Relaxed structures from a DFT study of N on O's site in amorphous In-Ga-Zn oxide (In:Ga:Zn = 10:1:1)

They can include metastable forms and reference structures, such as a clean host or a free molecule. Learned potentials proposed many of the starting structures, and made any amorphous part.

A periodic cell (Ga6In60NO104Zn6, charge +1), relaxed in r2SCAN:
177
Lattice="13.2396 0 0 0 13.2396 0 0 0 13.2396" pbc="T T T"
O 9.772 10.329 0.082
Zn 9.12 12.163 0.416
In 6.214 9.673 0.456
O 9.355 1.711 0.596
O 0.919 3.509 0.593
In 8.46 3.633 0.558
In 0.804 7.883 0.615
In 2.104 11.293 0.648
O 7.015 11.778 0.591
O 3.434 2.651 0.679
O 11.416 12.605 0.67
O 7.971 5.828 0.986
In 5.906 5.979 1.027
O 5.587 0.965 1.113
O 1.627 0.351 1.163
In 11.152 5.635 1.27
O 3.877 12.092 1.297
O 6.403 3.747 1.387
In 2.71 4.519 1.358
In 9.437 8.552 1.384
O 2.231 9.31 1.548
O 0.225 11.075 1.577
O 11.999 1.764 1.791
O 1.981 6.454 1.811
O 7.507 8.879 1.838
In 12.982 13.101 2.039
In 3.336 1.268 2.234
O 9.723 4.026 2.3
O 5.001 9.837 2.266
In 7.035 13.216 2.273
O 9.051 12.661 2.413
O 13.073 8.081 2.545
In 9.859 1.8 2.604
In 0.039 3.186 2.607
In 3.636 8.044 2.614
O 10.561 9.786 2.632
O 10.229 6.945 2.704
O 4.128 4.865 2.92
O 12.507 5.097 2.874
N 4.813 6.161 2.86
O 2.083 2.986 3.017
Ga 4.326 11.493 3.009
Ga 6.379 3.121 3.147
O 7.698 1.804 3.221
In 0.932 9.815 3.276
In 8.737 5.581 3.391
Zn 6.507 9.083 3.487
In 0.814 6.525 3.682
In 9.341 11.022 3.653
O 3.499 0.014 3.795
O 4.821 2.374 3.771
O 5.89 12.284 3.791
In 11.463 8.346 3.878
O 2.805 10.801 3.961
O 0.396 13.158 4.002
O 7.674 7.182 4.202
O 2.118 8.173 4.248
O 10.717 1.237 4.339
O 7.007 4.446 4.313
O 4.937 8.341 4.43
In 3.151 3.808 4.613
O 7.772 10.04 4.624
O 12.684 10.062 4.705
O 12.848 3.168 4.782
In 5.753 6.375 4.798
In 5.243 0.746 5.049
In 11.676 4.826 5.129
O 12.371 6.793 5.115
O 9.612 4.816 5.229
O 1.736 5.343 5.158
In 2.095 12.475 5.177
In 12.639 1.206 5.289
In 3.422 9.35 5.5
O 10.018 11.663 5.503
O 10.349 8.73 5.616
In 9.588 0.404 5.789
In 8.359 8.149 5.933
O 7.491 13.232 5.873
O 4.424 5.111 5.977
In 8.011 3.696 6.075
In 7.044 11.243 6.195
O 3.057 2.692 6.346
O 3.851 0.008 6.419
O 5.137 10.363 6.406
In 11.431 10.413 6.39
O 6.229 2.343 6.477
O 0.894 0.341 6.634
O 6.477 7.167 6.633
In 2.741 6.228 6.714
O 2.396 10.861 6.678
Zn 11.552 7.456 6.877
O 11.481 0.568 6.976
O 9.068 2.097 6.962
O 3.556 8.025 7.188
In 4.727 3.493 7.366
O 11.552 5.437 7.407
O 7.666 9.632 7.363
O 12.644 9.031 7.5
O 9.559 7.414 7.72
In 7.285 0.948 7.835
In 2.505 1.166 7.78
In 5.565 8.738 7.783
Zn 1.185 9.955 7.818
In 4.183 11.662 7.794
O 7.803 4.7 7.944
Ga 12.895 13.188 8.123
Zn 6.515 6.112 8.242
O 6.34 12.296 8.18
O 10.533 10.684 8.412
In 10.562 1.938 8.549
In 9.666 5.493 8.551
O 1.796 5.628 8.561
O 12.594 2.825 8.729
In 13.079 4.821 8.654
O 0.102 11.449 8.695
O 3.567 2.574 8.936
O 5.088 4.9 8.948
In 8.978 9.101 8.899
O 8.928 0.516 9.211
O 6.91 7.832 9.237
O 3.513 13.012 9.175
O 0.98 0.708 9.29
O 4.83 10.151 9.268
O 6.53 2.022 9.473
O 1.925 9.341 9.504
O 11.675 0.441 9.61
O 9.802 3.566 9.615
In 12.157 9.653 9.551
O 12.893 7.687 9.937
In 10.211 12.148 10.025
In 1.692 7.373 10.1
In 6.39 11.316 10.107
In 4.618 1.175 10.249
In 3.152 4.199 10.184
O 8.374 10.76 10.246
In 6.538 3.953 10.305
Ga 13.125 1.896 10.353
O 10.371 8.8 10.495
O 12.39 5.105 10.609
O 9.952 6.04 10.585
O 4.096 7.579 10.63
In 0.696 12.207 10.665
In 3.407 9.752 10.942
O 1.432 2.99 11.012
In 8.015 1.088 11.068
Ga 10.753 4.222 11.078
In 6.103 7.621 11.119
O 12.012 11.212 11.085
O 4.736 3.234 11.237
O 6.257 13.142 11.157
O 2.194 5.654 11.323
O 6.887 5.668 11.405
O 11.781 2.68 11.576
In 11.644 7.301 11.553
Zn 9.083 9.641 11.712
O 2.114 11.223 11.822
O 0.179 0.648 11.887
O 9.561 13.129 11.867
O 5.194 10.553 11.96
O 3.733 0.687 12.072
O 7.372 2.825 12.058
In 0.457 4.568 12.134
O 2.207 8.131 12.238
O 7.688 8.401 12.22
In 8.679 6.376 12.254
Ga 3.562 6.867 12.357
In 1.905 1.635 12.713
O 12.636 8.889 12.703
O 10.082 4.58 12.795
In 11.213 1.149 12.859
In 5.17 12.585 12.946
In 5.345 2.666 13.134
O 4.142 5.328 13.213
O 12.767 6.153 13.16
O 10.284 7.295 13.216
O 5.165 7.756 13.193
In 11.87 10.683 13.225

A periodic cell (Ga6In60NO104Zn6, charge +1), relaxed in HSE06:
177
Lattice="13.2396 0 0 0 13.2396 0 0 0 13.2396" pbc="T T T"
O 9.764 10.32 0.086
Zn 9.062 12.13 0.408
In 8.455 3.652 0.545
In 6.178 9.664 0.46
O 9.363 1.743 0.62
O 0.943 3.546 0.592
In 0.796 7.868 0.631
In 2.107 11.231 0.623
O 6.98 11.743 0.606
O 3.447 2.652 0.693
O 11.46 12.619 0.661
O 7.929 5.796 0.863
O 5.628 0.942 1.07
In 5.902 5.995 1.054
O 1.619 0.411 1.17
In 11.137 5.643 1.259
O 3.842 12.079 1.274
O 6.4 3.741 1.403
In 2.728 4.53 1.363
In 9.394 8.538 1.387
O 2.232 9.287 1.552
O 0.255 11.089 1.579
O 12.004 1.773 1.811
O 1.972 6.446 1.827
O 7.45 8.79 1.811
In 13.007 13.115 2.028
In 3.262 1.316 2.262
O 9.682 4.042 2.301
O 4.987 9.858 2.275
In 7.024 13.213 2.282
O 9.023 12.633 2.393
In 9.85 1.835 2.62
In 0.037 3.208 2.588
In 3.638 8.047 2.634
O 13.075 8.074 2.556
O 10.509 9.748 2.643
O 10.207 6.928 2.695
O 4.11 4.903 2.938
O 12.495 5.099 2.858
N 4.809 6.165 2.876
O 2.073 3.028 3.029
Ga 4.297 11.519 2.995
O 7.699 1.79 3.217
Ga 6.399 3.115 3.159
In 0.93 9.807 3.272
In 8.779 5.557 3.469
Zn 6.506 9.119 3.479
In 0.816 6.529 3.685
In 9.366 11.043 3.66
O 3.45 0.035 3.781
O 4.817 2.392 3.759
O 5.845 12.338 3.793
In 11.453 8.329 3.865
O 2.794 10.812 3.962
O 0.376 13.148 4.005
O 7.699 7.149 4.239
O 2.127 8.183 4.239
O 10.696 1.254 4.347
O 7.032 4.424 4.343
O 4.947 8.352 4.427
In 3.145 3.84 4.624
O 7.781 10.073 4.606
O 12.683 10.021 4.691
O 12.852 3.162 4.77
In 5.758 6.389 4.806
In 5.163 0.776 5.036
In 11.706 4.814 5.144
O 12.364 6.778 5.101
O 9.655 4.754 5.245
O 1.743 5.369 5.17
In 2.074 12.467 5.178
In 12.632 1.207 5.274
In 3.426 9.358 5.49
O 10.123 11.681 5.459
O 10.348 8.704 5.611
In 9.625 0.393 5.815
In 8.36 8.146 5.947
O 7.572 13.19 5.916
O 4.42 5.119 5.984
In 8.031 3.675 6.101
In 7.038 11.239 6.194
O 3.1 2.671 6.32
O 5.141 10.367 6.407
In 11.436 10.377 6.373
O 3.825 13.231 6.4
O 6.228 2.313 6.483
O 0.896 0.349 6.628
O 6.471 7.176 6.636
In 2.745 6.233 6.731
O 2.397 10.853 6.673
Zn 11.56 7.449 6.873
O 11.5 0.597 6.976
O 9.072 2.08 6.987
O 3.571 8.026 7.155
O 7.681 9.636 7.341
In 4.739 3.486 7.356
O 11.573 5.445 7.421
O 12.634 9.036 7.511
O 9.553 7.422 7.736
In 7.294 0.93 7.838
In 2.506 1.168 7.772
In 5.557 8.744 7.771
Zn 1.192 9.959 7.84
In 4.186 11.668 7.78
O 7.845 4.725 7.92
Ga 12.902 13.194 8.124
Zn 6.541 6.115 8.25
O 6.333 12.297 8.18
O 10.525 10.696 8.409
O 1.764 5.653 8.544
In 10.569 1.939 8.571
In 9.691 5.508 8.568
O 12.607 2.81 8.739
In 13.086 4.794 8.656
O 0.104 11.45 8.712
O 3.563 2.581 8.927
O 5.105 4.872 8.934
In 8.975 9.124 8.889
O 3.533 13.037 9.138
O 8.924 0.529 9.241
O 6.881 7.868 9.219
O 0.983 0.704 9.284
O 4.829 10.172 9.254
O 6.521 2.007 9.471
O 1.965 9.293 9.487
In 12.125 9.666 9.543
O 11.668 0.423 9.597
O 9.855 3.593 9.604
O 12.885 7.735 9.994
In 10.203 12.158 10.032
In 1.664 7.365 10.126
In 6.383 11.319 10.098
In 4.615 1.169 10.244
In 3.164 4.172 10.196
O 8.361 10.768 10.239
In 6.519 3.926 10.308
Ga 13.139 1.893 10.366
O 10.354 8.811 10.486
O 12.438 5.075 10.61
O 10.011 6.045 10.595
O 4.109 7.61 10.66
In 0.672 12.207 10.673
In 3.417 9.751 10.914
O 1.443 2.991 11.032
In 7.993 1.072 11.08
Ga 10.792 4.222 11.087
In 6.111 7.614 11.103
O 11.996 11.208 11.087
O 6.247 13.128 11.156
O 4.737 3.221 11.256
O 2.224 5.645 11.295
O 6.947 5.683 11.255
O 11.764 2.636 11.57
In 11.635 7.343 11.587
Zn 9.067 9.641 11.71
O 2.095 11.194 11.804
O 0.214 0.644 11.874
O 9.536 13.126 11.886
O 5.176 10.552 11.958
O 3.732 0.681 12.057
O 7.371 2.815 12.056
In 0.495 4.598 12.14
In 8.686 6.376 12.207
O 2.181 8.094 12.248
O 7.684 8.386 12.193
Ga 3.574 6.885 12.367
In 1.925 1.633 12.705
O 10.107 4.573 12.8
O 12.617 8.9 12.765
In 11.18 1.157 12.884
In 5.156 12.579 12.946
In 5.356 2.655 13.155
O 4.146 5.348 13.228
O 12.755 6.161 13.151
O 10.258 7.298 13.222
O 5.17 7.752 13.197
In 11.854 10.697 13.227

A periodic cell (Ga6In60NO104Zn6, net moment 1 μB), relaxed in r2SCAN:
177
Lattice="13.2396 0 0 0 13.2396 0 0 0 13.2396" pbc="T T T"
O 12.782 6.122 -0.001
In 11.787 10.658 0.014
O 9.66 10.282 0.05
O 4.9 7.941 0.428
In 6.211 9.722 0.437
Zn 9.094 12.17 0.418
O 0.913 3.342 0.483
In 8.438 3.608 0.488
O 9.364 1.707 0.576
In 0.809 7.919 0.559
In 2.088 11.468 0.635
O 7.037 11.724 0.669
O 11.352 12.579 0.684
O 8.028 5.788 0.783
O 5.973 1.041 0.865
O 3.426 2.799 1.008
In 6.09 6.237 1.103
O 1.552 0.347 1.177
O 2.535 6.723 1.156
In 11.099 5.568 1.262
In 9.358 8.483 1.337
O 3.895 12.256 1.348
O 6.472 3.757 1.445
O 2.2 9.479 1.441
O 0.176 11.085 1.542
In 3.287 4.808 1.706
O 7.355 8.507 1.703
O 11.992 1.746 1.757
In 12.908 13.079 2.11
In 7.047 0.006 2.346
O 9.626 4.014 2.262
In 3.716 8.295 2.304
O 5.113 10.038 2.339
In 3.039 1.342 2.441
In 0.137 3.278 2.373
O 9.077 12.673 2.432
O 13.195 7.868 2.526
O 10.594 9.704 2.506
In 9.89 1.828 2.59
O 10.18 6.906 2.657
N 4.932 5.701 2.82
O 12.238 4.865 3.012
Ga 6.434 3.039 3.145
Ga 4.33 11.613 3.068
O 1.796 4.715 3.182
In 0.939 9.78 3.181
O 7.786 1.778 3.305
Zn 6.546 8.981 3.418
In 8.787 5.495 3.481
O 1.353 2.081 3.606
O 4.795 2.326 3.552
In 9.48 11.007 3.597
In 11.482 8.252 3.777
In 0.861 6.477 3.933
O 2.827 10.726 3.931
O 5.859 12.446 3.943
O 3.368 13.198 3.864
O 2.208 8.097 4.036
O 7.647 7.094 4.146
O 4.904 8.114 4.138
O 0.172 12.774 4.109
O 10.843 1.555 4.379
O 7.029 4.347 4.378
O 7.813 10.049 4.436
O 12.766 9.815 4.66
In 5.707 6.192 4.763
In 1.912 3.616 5.041
In 4.901 0.943 5.095
O 12.274 6.741 5.078
In 12.817 1.235 5.19
In 11.672 4.727 5.225
In 2 12.297 5.218
O 9.617 4.787 5.317
O 10.405 11.755 5.257
In 3.453 9.216 5.372
O 10.325 8.758 5.488
O 13.07 3.262 5.578
In 9.792 0.433 5.741
O 1.442 5.531 5.824
In 8.369 8.114 5.84
In 6.963 11.278 5.95
O 7.832 13.104 5.973
In 8.02 3.6 6.104
O 4.401 5.097 6.063
O 3.144 2.462 6.204
O 5.122 10.317 6.245
In 11.496 10.361 6.297
O 6.19 2.219 6.439
O 6.474 7.15 6.519
O 3.764 13.114 6.459
O 0.929 0.277 6.641
O 2.396 10.699 6.65
Zn 11.544 7.433 6.843
O 11.568 0.63 6.944
O 9.106 2.071 6.983
In 2.929 6.199 7.034
O 3.687 8.057 7.135
O 7.683 9.67 7.177
In 4.713 3.442 7.298
O 11.57 5.467 7.461
O 12.624 9 7.482
O 9.558 7.412 7.633
In 5.661 8.785 7.669
In 7.331 0.844 7.805
In 2.524 1.052 7.834
In 4.171 11.558 7.783
O 7.779 4.662 7.948
Zn 1.197 9.866 7.855
Zn 6.49 6.087 8.123
O 6.288 12.24 8.099
Ga 12.895 13.153 8.104
O 10.52 10.696 8.338
In 10.608 1.926 8.55
In 9.661 5.495 8.52
In 13.127 4.793 8.627
O 0.115 11.398 8.697
O 12.642 2.809 8.768
O 1.88 5.576 8.801
In 8.962 9.148 8.774
O 3.537 2.58 8.877
O 5.045 4.915 8.891
O 6.981 7.854 9.076
O 4.868 10.086 9.244
O 3.575 12.95 9.224
O 8.921 0.528 9.253
O 0.98 0.659 9.299
O 6.487 1.985 9.382
O 2.051 9.242 9.458
In 12.09 9.659 9.517
O 11.673 0.369 9.574
O 9.869 3.591 9.565
O 12.898 7.74 9.962
In 10.172 12.142 10.015
In 6.351 11.348 10.069
In 6.554 3.911 10.194
In 3.171 4.229 10.197
In 1.673 7.363 10.245
O 8.332 10.746 10.183
In 4.61 1.197 10.264
Ga 13.182 1.906 10.369
O 10.301 8.785 10.43
O 10.068 6.034 10.53
O 12.498 5.096 10.631
In 0.629 12.191 10.681
O 4.165 7.599 10.89
In 6.146 7.566 10.913
O 1.478 3.003 11
Ga 10.84 4.203 11.042
In 3.405 9.751 10.995
In 8.007 1.095 11.108
O 7.049 5.697 11.06
O 11.957 11.182 11.091
O 6.243 13.15 11.137
O 4.753 3.234 11.208
O 11.758 2.608 11.511
O 2.301 5.666 11.501
In 11.642 7.295 11.543
Zn 9.007 9.604 11.653
O 2.113 11.283 11.811
O 0.197 0.647 11.894
O 9.534 13.095 11.873
O 7.405 2.894 11.958
O 5.167 10.628 11.973
In 8.721 6.327 12.118
O 3.766 0.85 12.175
In 0.563 4.612 12.185
O 2.164 8.237 12.162
O 7.553 8.379 12.169
Ga 3.512 6.876 12.632
O 12.563 8.872 12.728
In 1.903 1.682 12.753
O 10.135 4.542 12.754
In 11.225 1.138 12.87
In 5.224 12.664 12.986
In 5.271 2.814 13.192
O 4.542 5.295 13.171
O 10.257 7.279 13.156

A periodic cell (Ga6In60NO104Zn6, net moment 1 μB), relaxed in HSE06:
177
Lattice="13.2396 0 0 0 13.2396 0 0 0 13.2396" pbc="T T T"
O 9.688 10.271 0.046
In 6.196 9.714 0.446
Zn 9.076 12.135 0.399
O 0.916 3.342 0.466
In 8.42 3.604 0.479
O 4.901 7.943 0.474
O 9.363 1.718 0.605
In 0.807 7.921 0.573
In 2.072 11.461 0.616
O 7.017 11.707 0.632
O 7.98 5.765 0.721
O 11.389 12.595 0.657
O 5.955 1.011 0.841
O 3.43 2.824 1.046
In 6.072 6.228 1.108
O 1.576 0.363 1.183
In 11.084 5.56 1.248
O 2.537 6.739 1.174
In 9.363 8.479 1.335
O 3.886 12.19 1.295
O 6.464 3.724 1.443
O 2.181 9.485 1.448
O 0.182 11.107 1.542
In 3.291 4.832 1.726
O 7.373 8.537 1.708
O 11.992 1.752 1.761
In 12.926 13.101 2.094
In 7.059 0.007 2.298
In 0.138 3.287 2.346
O 9.575 4.023 2.258
In 3.708 8.328 2.311
O 5.114 10.036 2.347
O 9.053 12.618 2.401
In 3.022 1.387 2.475
O 13.207 7.875 2.541
O 10.547 9.681 2.546
In 9.89 1.872 2.602
O 10.178 6.89 2.647
N 4.953 5.68 2.838
O 12.189 4.819 2.973
Ga 4.323 11.62 3.03
Ga 6.448 3.037 3.155
O 1.776 4.75 3.178
In 0.932 9.799 3.185
O 7.787 1.759 3.285
Zn 6.549 8.992 3.426
In 8.799 5.492 3.507
O 1.356 2.125 3.593
O 4.82 2.316 3.591
In 9.448 11.002 3.604
In 11.48 8.241 3.769
O 3.387 13.204 3.834
In 0.9 6.522 3.947
O 2.828 10.747 3.932
O 5.866 12.455 3.868
O 2.215 8.144 4.043
O 4.901 8.11 4.131
O 0.199 12.814 4.091
O 7.663 7.077 4.176
O 10.823 1.478 4.364
O 7.048 4.335 4.393
O 7.81 10.042 4.477
O 12.738 9.824 4.638
In 5.716 6.204 4.776
In 5.01 0.871 5.048
In 1.858 3.64 5.04
O 12.294 6.731 5.051
In 12.794 1.225 5.196
In 11.682 4.74 5.186
In 2.027 12.332 5.207
O 9.644 4.747 5.298
O 10.343 11.715 5.295
In 3.476 9.247 5.365
O 13.034 3.256 5.546
O 10.339 8.7 5.508
In 9.778 0.41 5.757
O 1.465 5.563 5.805
In 8.371 8.099 5.869
In 7.019 11.251 6.024
O 7.804 13.108 5.972
In 8.038 3.601 6.115
O 4.436 5.129 6.103
O 3.029 2.565 6.296
O 5.149 10.335 6.254
In 11.478 10.329 6.285
O 3.791 13.176 6.43
O 6.179 2.213 6.455
O 6.471 7.169 6.527
O 0.932 0.276 6.632
O 2.423 10.735 6.646
Zn 11.561 7.428 6.837
O 11.568 0.62 6.936
O 9.103 2.054 6.983
In 2.934 6.203 7.036
O 3.686 8.06 7.103
O 7.699 9.65 7.207
In 4.692 3.436 7.285
O 11.593 5.484 7.469
O 12.629 9.016 7.482
O 9.55 7.413 7.663
In 5.641 8.787 7.675
In 7.325 0.857 7.813
In 2.515 1.082 7.826
In 4.193 11.603 7.754
O 7.831 4.691 7.906
Zn 1.227 9.892 7.867
Zn 6.507 6.074 8.12
O 6.311 12.242 8.104
Ga 12.9 13.151 8.1
O 10.515 10.69 8.35
In 9.688 5.502 8.534
In 10.612 1.92 8.554
In 13.123 4.777 8.64
O 0.124 11.399 8.709
O 12.646 2.801 8.77
O 1.87 5.576 8.789
In 8.969 9.143 8.794
O 3.561 2.573 8.903
O 5.064 4.884 8.898
O 6.942 7.864 9.075
O 4.856 10.118 9.221
O 3.582 12.98 9.181
O 8.915 0.529 9.252
O 0.975 0.663 9.286
O 6.494 1.976 9.409
O 2.081 9.196 9.447
O 9.916 3.603 9.547
In 12.08 9.665 9.507
O 11.662 0.353 9.552
O 12.892 7.769 10.005
In 10.166 12.147 10.014
In 6.348 11.331 10.066
In 6.515 3.893 10.234
In 3.168 4.214 10.197
O 8.324 10.741 10.189
In 4.601 1.194 10.267
In 1.652 7.356 10.259
Ga 13.191 1.908 10.374
O 10.301 8.789 10.437
O 10.095 6.03 10.547
O 12.52 5.071 10.637
In 0.625 12.198 10.674
In 6.157 7.542 10.912
O 4.189 7.627 10.94
O 1.48 3.009 11.005
Ga 10.858 4.195 11.05
O 7.085 5.691 10.994
In 3.406 9.741 10.983
In 7.978 1.077 11.091
O 11.961 11.182 11.08
O 6.221 13.129 11.122
O 4.74 3.234 11.245
O 11.739 2.573 11.506
O 2.312 5.668 11.48
In 11.634 7.321 11.57
Zn 8.995 9.593 11.66
O 2.096 11.265 11.795
O 0.228 0.646 11.875
O 9.51 13.099 11.869
O 7.412 2.871 11.956
O 5.161 10.606 11.962
In 8.723 6.314 12.103
O 3.76 0.855 12.171
In 0.587 4.631 12.188
O 2.15 8.223 12.168
O 7.553 8.353 12.164
Ga 3.511 6.893 12.649
In 1.901 1.678 12.754
O 10.136 4.526 12.759
O 12.544 8.873 12.78
In 11.186 1.151 12.885
In 5.208 12.642 12.965
In 5.252 2.782 13.215
O 4.524 5.319 13.187
O 12.777 6.124 13.233
O 10.239 7.265 13.161
In 11.797 10.681 13.229

A periodic cell (Ga6In60NO104Zn6, charge -1), relaxed in r2SCAN:
177
Lattice="13.2396 0 0 0 13.2396 0 0 0 13.2396" pbc="T T T"
O 12.798 6.11 0.011
O 9.728 10.293 0.049
O 0.824 3.258 0.449
In 6.212 9.692 0.413
Zn 9.113 12.156 0.403
In 8.437 3.613 0.476
O 9.362 1.699 0.577
In 0.86 7.913 0.558
In 2.128 11.365 0.648
O 7.044 11.724 0.647
O 11.409 12.563 0.667
O 8.036 5.798 0.782
O 5.931 1.061 0.867
O 2.513 6.66 1.021
O 3.388 2.832 1.062
In 6.067 6.155 1.081
O 1.6 0.307 1.188
In 11.098 5.569 1.258
In 9.38 8.49 1.318
O 3.929 12.159 1.31
O 6.471 3.76 1.444
O 2.271 9.374 1.52
O 0.221 11.035 1.543
O 7.397 8.595 1.72
O 11.988 1.717 1.782
In 3.344 4.86 1.779
In 12.951 13.055 2.09
In 7.055 0.007 2.292
O 9.596 4.006 2.275
O 5.062 9.891 2.267
In 0.13 3.274 2.363
O 9.088 12.671 2.412
In 3.036 1.366 2.476
O 13.209 7.857 2.545
In 3.751 8.086 2.5
O 10.581 9.708 2.532
In 9.882 1.827 2.588
N 4.776 6.143 2.742
O 10.176 6.907 2.655
O 12.216 4.848 3.008
Ga 4.34 11.522 3.02
Ga 6.434 3.047 3.145
O 1.774 4.725 3.186
In 0.97 9.739 3.215
O 7.766 1.762 3.308
Zn 6.559 9.012 3.436
In 8.75 5.515 3.461
O 1.336 2.08 3.617
O 4.809 2.321 3.593
In 9.456 11.014 3.604
In 11.469 8.257 3.786
O 3.416 13.178 3.836
O 2.83 10.728 3.946
O 5.874 12.371 3.852
In 0.832 6.474 3.966
O 2.22 8.066 4.145
O 0.178 12.769 4.099
O 7.637 7.12 4.156
O 10.809 1.546 4.383
O 6.987 4.384 4.358
O 4.986 8.323 4.405
O 7.821 10.065 4.491
In 5.648 6.284 4.709
O 12.753 9.818 4.664
In 5.036 0.846 5.041
In 1.851 3.634 5.051
O 12.235 6.731 5.078
In 12.79 1.226 5.168
In 11.625 4.723 5.217
In 2.028 12.348 5.198
O 9.574 4.811 5.313
O 10.347 11.751 5.298
O 10.315 8.734 5.52
In 3.452 9.288 5.461
O 13.014 3.256 5.552
In 9.748 0.444 5.746
O 1.382 5.539 5.852
In 8.344 8.092 5.878
O 7.754 13.138 5.94
O 4.359 5.131 5.992
In 7.976 3.643 6.11
In 7.01 11.249 6.051
O 3.043 2.538 6.264
In 11.475 10.353 6.313
O 6.182 2.246 6.434
O 5.136 10.373 6.355
O 3.813 13.185 6.452
O 0.928 0.302 6.619
O 6.463 7.127 6.571
O 2.399 10.781 6.662
Zn 11.524 7.427 6.849
O 11.551 0.636 6.93
O 9.085 2.095 6.974
In 2.913 6.225 7.002
In 4.679 3.476 7.243
O 3.616 8.096 7.228
O 7.685 9.637 7.238
O 11.557 5.461 7.47
O 12.634 8.987 7.475
O 9.537 7.393 7.666
In 5.625 8.764 7.729
In 7.331 0.878 7.811
In 2.515 1.094 7.824
Zn 1.191 9.91 7.827
In 4.194 11.626 7.81
O 7.77 4.668 7.981
O 6.329 12.264 8.143
Ga 12.891 13.169 8.084
Zn 6.498 6.122 8.213
O 10.526 10.663 8.348
In 10.611 1.932 8.546
In 9.66 5.476 8.54
In 13.125 4.821 8.649
O 0.095 11.42 8.66
O 12.643 2.826 8.769
O 1.886 5.575 8.78
In 8.957 9.108 8.829
O 3.572 2.579 8.874
O 5.042 4.898 8.861
O 8.939 0.525 9.236
O 6.922 7.883 9.187
O 3.554 12.987 9.233
O 0.977 0.67 9.279
O 4.847 10.135 9.263
O 6.522 1.986 9.406
O 1.946 9.359 9.496
In 12.136 9.625 9.516
O 11.677 0.371 9.556
O 9.863 3.577 9.58
O 12.944 7.685 9.95
In 10.197 12.135 9.998
In 6.381 11.332 10.096
In 6.564 3.924 10.193
In 3.185 4.234 10.166
In 1.758 7.395 10.191
O 8.369 10.755 10.195
In 4.626 1.215 10.264
Ga 13.189 1.909 10.367
O 10.358 8.765 10.437
O 10.07 6.019 10.545
O 4.07 7.526 10.636
In 0.669 12.18 10.649
O 12.495 5.071 10.661
O 1.488 2.997 10.995
In 3.415 9.756 10.968
In 8.022 1.102 11.094
Ga 10.838 4.184 11.061
O 7.018 5.709 11.084
In 6.054 7.579 11.066
O 12.001 11.168 11.071
O 6.254 13.153 11.136
O 4.764 3.235 11.189
O 11.735 2.569 11.492
O 2.299 5.656 11.471
In 11.688 7.255 11.546
Zn 9.077 9.616 11.653
O 2.147 11.3 11.819
O 0.212 0.626 11.873
O 7.428 2.899 11.948
O 9.55 13.09 11.865
O 5.194 10.622 11.958
In 8.712 6.371 12.109
O 2.229 8.268 12.142
O 7.666 8.383 12.133
O 3.781 0.879 12.184
In 0.599 4.612 12.201
Ga 3.508 6.822 12.563
O 12.612 8.852 12.717
In 1.896 1.648 12.758
O 10.152 4.527 12.773
In 11.232 1.131 12.88
In 5.228 12.671 12.971
In 5.213 2.855 13.197
O 4.525 5.186 13.16
O 10.291 7.267 13.159
O 5.138 7.803 13.172
In 11.845 10.649 13.222
